Relaxed structures: Pm-3n V3Si(111) on P63mc GaN(0001)A

1 cell of V3Si(111) on 4 of GaN(0001)A, with [1-10] along [11-20]; the film is strained by −3.7% and −3.7% in the plane and +3.3% along its normal. The learned potential PET-MAD placed the film on the substrate, for up to three pairs of terminations. DFT then relaxed up to 6 Å on each side of the interface, with the rest of the substrate held and the rest of the film rigid, and the same atoms of each slab alone.

The interface (36 Ga, 36 N, 9 Si and 27 V atoms), relaxed in r2SCAN+rVV10:
108
Lattice="6.3647 0 0 -3.1824 5.512 0 0 0 48" pbc="T T F"
N 1.593 0.886 6.599
N -0.026 3.689 6.601
N 3.21 3.69 6.599
Ga -1.589 4.594 7.144
Ga 0.217 1.96 7.207
Ga 2.969 1.961 7.205
Ga 1.592 4.343 7.206
N -0.011 1.831 9.14
N 3.195 1.831 9.139
N 1.592 4.606 9.139
N -1.59 4.594 9.163
Ga 1.593 0.893 9.774
Ga 4.774 0.918 9.772
Ga -0.022 3.688 9.773
Ga 3.207 3.688 9.774
N 1.591 0.919 11.723
N 4.774 0.919 11.723
N 0 3.675 11.723
N 3.182 3.675 11.723
Ga 0 1.837 12.362
Ga 3.182 1.837 12.362
Ga -1.591 4.593 12.362
Ga 1.591 4.593 12.362
N 0 1.837 14.314
N 3.182 1.837 14.314
N -1.591 4.593 14.314
N 1.591 4.593 14.314
Ga 1.591 0.919 14.953
Ga 4.774 0.919 14.953
Ga 0 3.675 14.953
Ga 3.182 3.675 14.953
N 1.591 0.919 16.905
N 4.774 0.919 16.905
N 0 3.675 16.905
N 3.182 3.675 16.905
Ga 0 1.837 17.544
Ga 3.182 1.837 17.544
Ga -1.591 4.593 17.544
Ga 1.591 4.593 17.544
N 0 1.837 19.497
N 3.182 1.837 19.497
N -1.591 4.593 19.497
N 1.591 4.593 19.497
Ga 1.591 0.919 20.136
Ga 4.774 0.919 20.136
Ga 0 3.675 20.136
Ga 3.182 3.675 20.136
N 1.591 0.919 22.088
N 4.774 0.919 22.088
N 0 3.675 22.088
N 3.182 3.675 22.088
Ga 0 1.837 22.727
Ga 3.182 1.837 22.727
Ga -1.591 4.593 22.727
Ga 1.591 4.593 22.727
N -0.031 1.825 24.687
N 3.182 1.857 24.7
N -1.577 4.594 24.669
N 1.614 4.562 24.681
Ga 1.581 0.914 25.269
Ga 4.741 0.87 25.296
Ga 0.007 3.677 25.305
Ga 3.222 3.704 25.368
N 1.548 0.933 27.201
N 0.018 3.651 27.231
N 4.691 0.797 27.268
N 3.3 3.745 27.37
Ga -0.103 1.808 27.702
Ga 3.137 1.852 27.787
Ga 1.584 4.434 28.09
Ga -1.365 4.726 28.13
N -0.292 1.567 29.625
V 3.528 3.437 29.814
V 4.243 0.812 29.875
V 1.603 1.754 29.951
Si 0.017 0.149 30.819
V -0.783 5.199 31.012
V 1.572 3.875 31.122
V -0.835 2.577 31.199
Si 3.181 2.006 31.914
V 4.767 0.196 32.63
V 0.799 1.619 32.655
V -2.381 4.318 32.671
Si 0.002 3.889 33.299
V 2.407 0.657 33.983
V 4.775 2.061 33.96
V 2.382 3.396 33.984
Si 0.006 0.205 34.677
V 0.791 2.525 35.384
V -1.553 3.877 35.386
V 0.791 5.235 35.388
Si 3.191 2.042 36.084
V 1.579 0.197 36.761
V -0.771 1.57 36.759
V 2.4 4.358 36.76
Si 0.008 3.879 37.469
V 3.984 0.654 38.12
V 1.591 2.046 38.119
V 3.995 3.425 38.12
Si 0.007 0.204 38.834
V -0.723 2.46 39.545
V 1.601 3.953 39.545
V -0.854 5.221 39.548
Si 3.19 2.041 40.032
V 4.79 0.351 40.869
V 0.929 1.498 40.87
V 3.85 4.272 40.867
Si 0.006 3.875 41.446

The strained slab of Pm-3n V3Si(111) alone (9 Si and 27 V atoms), relaxed in r2SCAN+rVV10:
36
Lattice="6.3647 0 0 -3.1824 5.512 0 0 0 25.6" pbc="T T F"
V 4.055 0.784 7.028
V 1.688 1.874 7.028
V 3.812 3.383 7.027
Si 0.002 0.178 7.727
V -0.851 2.522 8.288
V 1.583 3.781 8.29
V -0.727 5.253 8.287
Si 3.185 2.014 9.06
V 4.769 0.18 9.688
V 0.805 1.561 9.685
V -2.386 4.306 9.688
Si 0.002 3.853 10.397
V 2.404 0.64 11.079
V 4.766 2.024 11.079
V 2.384 3.38 11.078
Si 0.004 0.178 11.757
V 0.784 2.499 12.474
V -1.56 3.851 12.476
V 0.785 5.209 12.478
Si 3.185 2.016 13.174
V -0.778 1.544 13.849
V 2.393 4.332 13.85
V 1.573 0.171 13.851
Si 0.001 3.853 14.559
V 3.978 0.628 15.209
V 1.584 2.02 15.209
V 3.988 3.399 15.209
Si 0 0.178 15.924
V -0.73 2.434 16.635
V 1.594 3.926 16.634
V -0.861 5.195 16.638
Si 3.183 2.015 17.122
V 4.783 0.325 17.959
V 0.922 1.472 17.96
V 3.843 4.246 17.957
Si -0.001 3.849 18.536

The interface (36 Ga, 36 N, 9 Si and 27 V atoms), relaxed in r2SCAN+rVV10:
108
Lattice="6.3647 0 0 -3.1824 5.512 0 0 0 50.4" pbc="T T F"
Ga 3.207 3.675 7.131
N 3.183 3.672 9.063
N 1.587 0.918 9.21
N 4.774 0.918 9.21
N -0.002 3.671 9.211
Ga -0.001 1.836 9.604
Ga 3.182 1.805 9.655
Ga -1.565 4.608 9.657
Ga 1.565 4.607 9.653
N 0.001 1.837 11.668
N 3.183 1.847 11.664
N -1.599 4.588 11.665
N 1.6 4.588 11.663
Ga 1.589 0.92 12.236
Ga 4.778 0.92 12.236
Ga 0.001 3.671 12.236
Ga 3.183 3.675 12.261
N 1.591 0.919 14.22
N 4.774 0.919 14.22
N 0 3.675 14.22
N 3.182 3.675 14.22
Ga 0 1.837 14.859
Ga 3.182 1.837 14.859
Ga -1.591 4.593 14.859
Ga 1.591 4.593 14.859
N 0 1.837 16.811
N 3.182 1.837 16.811
N -1.591 4.593 16.811
N 1.591 4.593 16.811
Ga 1.591 0.919 17.45
Ga 4.774 0.919 17.45
Ga 0 3.675 17.45
Ga 3.182 3.675 17.45
N 1.591 0.919 19.403
N 4.774 0.919 19.403
N 0 3.675 19.403
N 3.182 3.675 19.403
Ga 0 1.837 20.042
Ga 3.182 1.837 20.042
Ga -1.591 4.593 20.042
Ga 1.591 4.593 20.042
N 0 1.837 21.994
N 3.182 1.837 21.994
N -1.591 4.593 21.994
N 1.591 4.593 21.994
Ga 1.591 0.919 22.633
Ga 4.774 0.919 22.633
Ga 0 3.675 22.633
Ga 3.182 3.675 22.633
N 1.591 0.919 24.585
N 4.774 0.919 24.585
N 0 3.675 24.585
N 3.182 3.675 24.585
Ga 0 1.837 25.224
Ga 3.182 1.837 25.224
Ga -1.591 4.593 25.224
Ga 1.591 4.593 25.224
N 3.232 1.806 27.173
N 0.002 1.896 27.173
N -1.643 4.565 27.173
N 1.591 4.593 27.209
Ga 1.591 0.918 27.668
Ga 4.845 0.909 27.85
Ga 3.138 3.617 27.85
Ga -0.027 3.74 27.85
N 1.591 0.917 29.542
N 5.043 0.944 29.816
N 3.071 3.426 29.817
N -0.158 3.893 29.816
Ga 3.227 1.45 30.367
Ga 0.311 2.067 30.367
Ga -1.946 4.745 30.366
V 5.193 0.474 31.631
V 2.592 3.53 31.631
V 0.173 4.257 31.632
Si -1.59 2.755 32.67
V 3.116 0.939 33.034
V 0.811 2.225 33.034
V -2.334 5.099 33.034
Si 1.592 4.59 33.779
V -0.791 1.373 34.523
V 3.183 2.752 34.526
V -0.794 4.138 34.524
Si 1.592 0.917 35.176
V 3.977 0.44 35.85
V 0.817 3.22 35.851
V 3.166 4.602 35.852
Si -1.587 2.754 36.567
V 0.031 0.915 37.262
V 2.376 2.273 37.264
V -0.807 5.075 37.26
Si 1.593 4.592 37.961
V 3.984 1.396 38.636
V -0.019 2.747 38.637
V -2.369 4.12 38.635
Si 1.592 0.917 39.346
V 5.579 0.463 39.996
V 2.386 3.204 39.996
V -0.007 4.596 39.995
Si 4.774 2.755 40.711
V 3.185 0.991 41.421
V 0.73 2.259 41.424
V -2.321 5.01 41.422
Si 1.592 4.591 41.908
V 5.434 1.31 42.744
V 3.192 2.901 42.745
V -0.669 4.048 42.746
Si 1.59 0.913 43.322

The interface (36 Ga, 36 N, 9 Si and 27 V atoms), relaxed in r2SCAN+rVV10:
108
Lattice="6.3647 0 0 -3.1824 5.512 0 0 0 50.4" pbc="T T F"
N 1.593 0.886 7.673
N -0.026 3.689 7.675
N 3.21 3.69 7.673
Ga -1.589 4.594 8.218
Ga 0.217 1.96 8.28
Ga 2.969 1.961 8.279
Ga 1.592 4.343 8.28
N -0.011 1.831 10.213
N 3.195 1.831 10.213
N -1.59 4.594 10.237
N 1.592 4.606 10.212
Ga 1.593 0.893 10.848
Ga 4.774 0.918 10.846
Ga -0.022 3.688 10.847
Ga 3.207 3.688 10.847
N 1.591 0.919 12.796
N 4.774 0.919 12.796
N 0 3.675 12.796
N 3.182 3.675 12.796
Ga 0 1.837 13.435
Ga 3.182 1.837 13.435
Ga -1.591 4.593 13.435
Ga 1.591 4.593 13.435
N 0 1.837 15.387
N 3.182 1.837 15.387
N -1.591 4.593 15.387
N 1.591 4.593 15.387
Ga 1.591 0.919 16.026
Ga 4.774 0.919 16.026
Ga 0 3.675 16.026
Ga 3.182 3.675 16.026
N 1.591 0.919 17.979
N 4.774 0.919 17.979
N 0 3.675 17.979
N 3.182 3.675 17.979
Ga 0 1.837 18.618
Ga 3.182 1.837 18.618
Ga -1.591 4.593 18.618
Ga 1.591 4.593 18.618
N 0 1.837 20.57
N 3.182 1.837 20.57
N -1.591 4.593 20.57
N 1.591 4.593 20.57
Ga 1.591 0.919 21.209
Ga 4.774 0.919 21.209
Ga 0 3.675 21.209
Ga 3.182 3.675 21.209
N 1.591 0.919 23.162
N 4.774 0.919 23.162
N 0 3.675 23.162
N 3.182 3.675 23.162
Ga 0 1.837 23.801
Ga 3.182 1.837 23.801
Ga -1.591 4.593 23.801
Ga 1.591 4.593 23.801
N 0 1.838 25.747
N 3.167 1.851 25.754
N -1.596 4.575 25.754
N 1.609 4.6 25.754
Ga 1.59 0.899 26.365
Ga 4.757 0.93 26.365
Ga 0.017 3.684 26.365
Ga 3.182 3.675 26.44
N 1.57 0.868 28.302
N 4.739 0.965 28.301
N 0.054 3.683 28.301
N 3.181 3.676 28.461
Ga 0 1.838 28.834
Ga 3.123 1.792 29.066
Ga -1.521 4.567 29.062
Ga 1.578 4.671 29.062
N 0.006 1.835 30.789
Si 0.01 5.508 31.146
V 5.72 0.326 31.737
V 1.641 2.022 31.735
V -0.975 3.155 31.734
Si 3.188 3.67 32.711
V 1.609 0.05 33.147
V 4.024 1.337 33.153
V 0.749 4.114 33.152
Si 0.006 1.833 33.88
V 2.385 2.281 34.593
V -1.569 3.672 34.59
V 2.385 5.062 34.591
Si 0.005 5.509 35.25
V 0.802 0.465 35.924
V 4.787 1.826 35.925
V 0.795 3.209 35.923
Si 3.19 3.671 36.639
V 2.406 1.353 37.347
V -0.773 4.155 37.345
V 1.57 5.509 37.343
Si 0.006 1.833 38.039
V 3.975 2.307 38.705
V 1.613 3.674 38.705
V -2.387 5.034 38.706
Si 0.006 5.508 39.408
V 5.551 0.476 40.104
V 1.592 1.801 40.104
V -0.759 3.223 40.105
Si 3.188 3.67 40.714
V 3.919 1.407 41.508
V 0.864 4.17 41.508
V -1.58 5.435 41.511
Si 0.006 1.832 42.083
V 2.349 2.417 42.751
V -1.671 3.561 42.751
V 2.529 5.025 42.751

The strained slab of Pm-3n V3Si(111) alone (9 Si and 27 V atoms), relaxed in r2SCAN+rVV10:
36
Lattice="6.3647 0 0 -3.1824 5.512 0 0 0 25.6" pbc="T T F"
Si 3.188 0.004 7.003
V 5.698 0.338 7.627
V 1.64 2.009 7.633
V -0.959 3.176 7.625
Si 3.188 3.677 8.491
V 1.578 0.06 8.908
V 4.041 1.367 8.91
V 0.759 4.093 8.909
Si 0.003 1.84 9.653
V 2.382 2.276 10.38
V -1.561 3.68 10.38
V 2.376 5.075 10.381
Si 3.186 0.002 11.041
V 0.801 0.469 11.706
V 4.781 1.833 11.708
V 0.793 3.217 11.708
Si 3.188 3.677 12.414
V 4.751 0.002 13.126
V 2.404 1.358 13.13
V -0.774 4.16 13.127
Si 0.004 1.838 13.822
V 3.974 2.312 14.487
V 1.611 3.679 14.487
V -2.388 5.039 14.488
Si 3.187 0.001 15.191
V 5.549 0.481 15.887
V 1.59 1.806 15.886
V -0.761 3.228 15.888
Si 3.187 3.675 16.496
V 3.918 1.412 17.291
V 0.863 4.175 17.291
V -1.582 5.44 17.294
Si 0.005 1.837 17.865
V 2.347 2.423 18.534
V -1.672 3.566 18.533
V 2.527 5.03 18.533
